Relaxed surfaces of MnFe2B4 (Immm)

Miller indices refer to the conventional cell with roughly a = 2.9 Å, b = 2.9 Å, c = 12.7 Å. A slab's termination, or an adsorbate's site, needn't be the most stable one. Unless it was free, the lattice is the bulk crystal's, which may come from another functional.

A (010) slab with H added as an adsorbate (40 B, 20 Fe, 1 H and 10 Mn atoms, net moment 0.6 μB), relaxed in RPBE with the first 42 atoms held:
71
Lattice="5.8582 0 0 2.8539 12.8541 0 0 0 20.241" pbc="T T F"
Mn 0 0 5.949
Mn 2.929 0 5.949
B 1.472 1.872 5.945
B 4.401 1.872 5.945
B 2.894 5.587 5.856
B 5.823 5.587 5.856
B 2.889 7.267 5.856
B 5.818 7.267 5.856
B 4.311 10.982 5.945
B 7.24 10.982 5.945
Fe 1.429 4.02 5.983
Fe 4.358 4.02 5.983
Fe 4.354 8.834 5.983
Fe 7.283 8.834 5.983
B 2.897 4.588 7.349
B 5.826 4.588 7.349
B 2.886 8.267 7.349
B 5.815 8.267 7.349
B 1.465 0.864 7.369
B 4.394 0.864 7.369
Fe 2.94 2.386 7.39
Fe 5.869 2.386 7.39
Mn 1.427 6.427 7.398
Mn 4.356 6.427 7.398
Fe 2.843 10.468 7.39
Fe 5.772 10.468 7.39
B 4.318 11.99 7.369
B 7.247 11.99 7.369
Mn 0 0 8.87
Mn 2.929 0 8.87
B 1.465 1.857 8.87
B 4.394 1.857 8.87
Fe 1.428 4.079 8.87
Fe 4.357 4.079 8.87
B 2.893 5.557 8.87
B 5.822 5.557 8.87
B 2.89 7.297 8.87
B 5.819 7.297 8.87
Fe 4.355 8.775 8.87
Fe 7.284 8.775 8.87
B 4.318 10.997 8.87
B 7.247 10.997 8.87
B 1.465 0.879 10.35
Fe 2.94 2.396 10.341
Fe 5.867 2.396 10.341
Mn 1.429 6.412 10.333
Mn 4.356 6.419 10.337
B 4.394 0.863 10.369
B 2.899 4.585 10.388
B 5.826 4.587 10.388
B 2.896 8.256 10.388
B 5.807 8.259 10.387
Fe 2.844 10.468 10.375
Fe 5.769 10.474 10.357
B 4.318 11.999 10.375
B 7.245 11.979 10.421
Fe 4.36 8.82 11.748
Mn 0.032 0.074 11.779
Mn 2.905 0.071 11.784
B 1.478 1.879 11.79
B 4.398 1.887 11.786
Fe 1.431 4.019 11.751
Fe 4.359 4.022 11.759
Fe 7.282 8.766 11.756
B 4.321 10.964 11.776
B 2.888 5.575 11.885
B 5.83 5.574 11.885
B 2.918 7.249 11.88
B 5.794 7.248 11.879
B 7.23 10.986 11.861
H 7.179 11.159 13.066

A (010) slab with N added as an adsorbate (40 B, 20 Fe, 10 Mn and 1 N atoms, net moment 0.3 μB), relaxed in RPBE with the first 42 atoms held:
71
Lattice="5.8582 0 0 2.8539 12.8541 0 0 0 20.241" pbc="T T F"
Mn 0 0 5.949
Mn 2.929 0 5.949
B 1.472 1.872 5.945
B 4.401 1.872 5.945
B 2.894 5.587 5.856
B 5.823 5.587 5.856
B 2.889 7.267 5.856
B 5.818 7.267 5.856
B 4.311 10.982 5.945
B 7.24 10.982 5.945
Fe 1.429 4.02 5.983
Fe 4.358 4.02 5.983
Fe 4.354 8.834 5.983
Fe 7.283 8.834 5.983
B 2.897 4.588 7.349
B 5.826 4.588 7.349
B 2.886 8.267 7.349
B 5.815 8.267 7.349
B 1.465 0.864 7.369
B 4.394 0.864 7.369
Fe 2.94 2.386 7.39
Fe 5.869 2.386 7.39
Mn 1.427 6.427 7.398
Mn 4.356 6.427 7.398
Fe 2.843 10.468 7.39
Fe 5.772 10.468 7.39
B 4.318 11.99 7.369
B 7.247 11.99 7.369
Mn 0 0 8.87
Mn 2.929 0 8.87
B 1.465 1.857 8.87
B 4.394 1.857 8.87
Fe 1.428 4.079 8.87
Fe 4.357 4.079 8.87
B 2.893 5.557 8.87
B 5.822 5.557 8.87
B 2.89 7.297 8.87
B 5.819 7.297 8.87
Fe 4.355 8.775 8.87
Fe 7.284 8.775 8.87
B 4.318 10.997 8.87
B 7.247 10.997 8.87
B 1.461 0.884 10.346
B 4.393 0.884 10.344
Fe 2.935 2.404 10.321
Fe 5.867 2.391 10.348
Mn 1.428 6.388 10.325
Mn 4.358 6.389 10.329
Fe 2.833 10.478 10.288
B 2.898 4.57 10.38
B 5.829 4.569 10.382
B 2.887 8.22 10.394
B 5.819 8.233 10.402
B 4.322 12.01 10.373
B 7.223 12.009 10.373
Fe 5.754 10.525 10.72
Mn 5.848 0.087 11.719
Fe 4.361 4.005 11.75
Mn 2.924 0.145 11.761
B 1.476 1.882 11.787
B 4.393 1.884 11.783
Fe 1.431 4.003 11.752
Fe 4.364 8.684 11.778
Fe 7.287 8.692 11.778
B 2.895 5.53 11.887
B 5.829 5.536 11.889
B 2.889 7.193 11.884
B 5.831 7.204 11.901
B 4.149 11.061 11.921
B 7.385 11.059 11.912
N 2.837 10.978 12.541

A (010) slab with N added as an adsorbate (40 B, 20 Fe, 10 Mn and 1 N atoms, net moment 0.9 μB), relaxed in RPBE with the first 42 atoms held:
71
Lattice="5.8582 0 0 2.8539 12.8541 0 0 0 20.241" pbc="T T F"
Mn 0 0 5.949
Mn 2.929 0 5.949
B 1.472 1.872 5.945
B 4.401 1.872 5.945
B 2.894 5.587 5.856
B 5.823 5.587 5.856
B 2.889 7.267 5.856
B 5.818 7.267 5.856
B 4.311 10.982 5.945
B 7.24 10.982 5.945
Fe 1.429 4.02 5.983
Fe 4.358 4.02 5.983
Fe 4.354 8.834 5.983
Fe 7.283 8.834 5.983
B 2.897 4.588 7.349
B 5.826 4.588 7.349
B 2.886 8.267 7.349
B 5.815 8.267 7.349
B 1.465 0.864 7.369
B 4.394 0.864 7.369
Fe 2.94 2.386 7.39
Fe 5.869 2.386 7.39
Mn 1.427 6.427 7.398
Mn 4.356 6.427 7.398
Fe 2.843 10.468 7.39
Fe 5.772 10.468 7.39
B 4.318 11.99 7.369
B 7.247 11.99 7.369
Mn 0 0 8.87
Mn 2.929 0 8.87
B 1.465 1.857 8.87
B 4.394 1.857 8.87
Fe 1.428 4.079 8.87
Fe 4.357 4.079 8.87
B 2.893 5.557 8.87
B 5.822 5.557 8.87
B 2.89 7.297 8.87
B 5.819 7.297 8.87
Fe 4.355 8.775 8.87
Fe 7.284 8.775 8.87
B 4.318 10.997 8.87
B 7.247 10.997 8.87
B 1.464 0.883 10.334
Fe 2.952 2.386 10.344
Fe 5.845 2.383 10.349
Mn 1.428 6.422 10.334
Mn 4.357 6.41 10.335
B 4.31 12 10.345
B 4.392 0.86 10.394
B 2.898 4.585 10.385
B 5.827 4.581 10.388
B 5.824 8.243 10.388
B 2.88 8.261 10.387
Fe 2.861 10.484 10.367
Fe 5.728 10.473 10.363
B 7.249 11.992 10.435
B 1.466 1.952 11.73
Fe 1.432 4.038 11.739
Fe 4.359 8.769 11.738
Fe 7.286 8.806 11.733
Mn 2.834 0.071 11.828
B 4.395 1.884 11.812
Fe 4.36 4.024 11.757
B 7.233 10.864 11.751
Mn 0.092 0.088 11.855
B 2.887 5.577 11.882
B 5.835 5.575 11.885
B 5.822 7.249 11.885
B 2.891 7.252 11.879
B 4.325 10.975 11.968
N 4.315 11.998 12.93

A (010) slab (40 B, 20 Fe and 10 Mn atoms), relaxed in RPBE with the first 42 atoms held:
70
Lattice="5.8582 0 0 2.8539 12.8541 0 0 0 20.241" pbc="T T F"
Mn 0 0 5.949
Mn 2.929 0 5.949
B 1.472 1.872 5.945
B 4.401 1.872 5.945
B 2.894 5.587 5.856
B 5.823 5.587 5.856
B 2.889 7.267 5.856
B 5.818 7.267 5.856
B 4.311 10.982 5.945
B 7.24 10.982 5.945
Fe 1.429 4.02 5.983
Fe 4.358 4.02 5.983
Fe 4.354 8.834 5.983
Fe 7.283 8.834 5.983
B 2.897 4.588 7.349
B 5.826 4.588 7.349
B 2.886 8.267 7.349
B 5.815 8.267 7.349
B 1.465 0.864 7.369
B 4.394 0.864 7.369
Fe 2.94 2.386 7.39
Fe 5.869 2.386 7.39
Mn 1.427 6.427 7.398
Mn 4.356 6.427 7.398
Fe 2.843 10.468 7.39
Fe 5.772 10.468 7.39
B 4.318 11.99 7.369
B 7.247 11.99 7.369
Mn 0 0 8.87
Mn 2.929 0 8.87
B 1.465 1.857 8.87
B 4.394 1.857 8.87
Fe 1.428 4.079 8.87
Fe 4.357 4.079 8.87
B 2.893 5.557 8.87
B 5.822 5.557 8.87
B 2.89 7.297 8.87
B 5.819 7.297 8.87
Fe 4.355 8.775 8.87
Fe 7.284 8.775 8.87
B 4.318 10.997 8.87
B 7.247 10.997 8.87
Mn 1.427 6.428 10.343
Mn 4.356 6.426 10.342
B 1.465 0.865 10.373
B 4.394 0.864 10.373
Fe 2.94 2.387 10.351
Fe 5.869 2.387 10.352
B 2.897 4.588 10.392
B 5.826 4.588 10.392
B 2.886 8.265 10.391
B 5.816 8.267 10.392
Fe 2.843 10.467 10.351
Fe 5.771 10.467 10.352
B 4.318 11.99 10.373
B 7.247 11.99 10.373
Mn 2.929 0.002 11.791
B 1.471 1.872 11.796
B 4.401 1.871 11.797
Fe 1.429 4.02 11.758
Fe 4.358 4.02 11.758
Fe 4.354 8.834 11.758
Fe 7.283 8.834 11.758
B 4.31 10.985 11.797
B 7.24 10.983 11.797
Mn 2.854 12.851 11.792
B 2.893 5.587 11.885
B 5.823 5.587 11.884
B 2.891 7.267 11.884
B 5.818 7.268 11.884
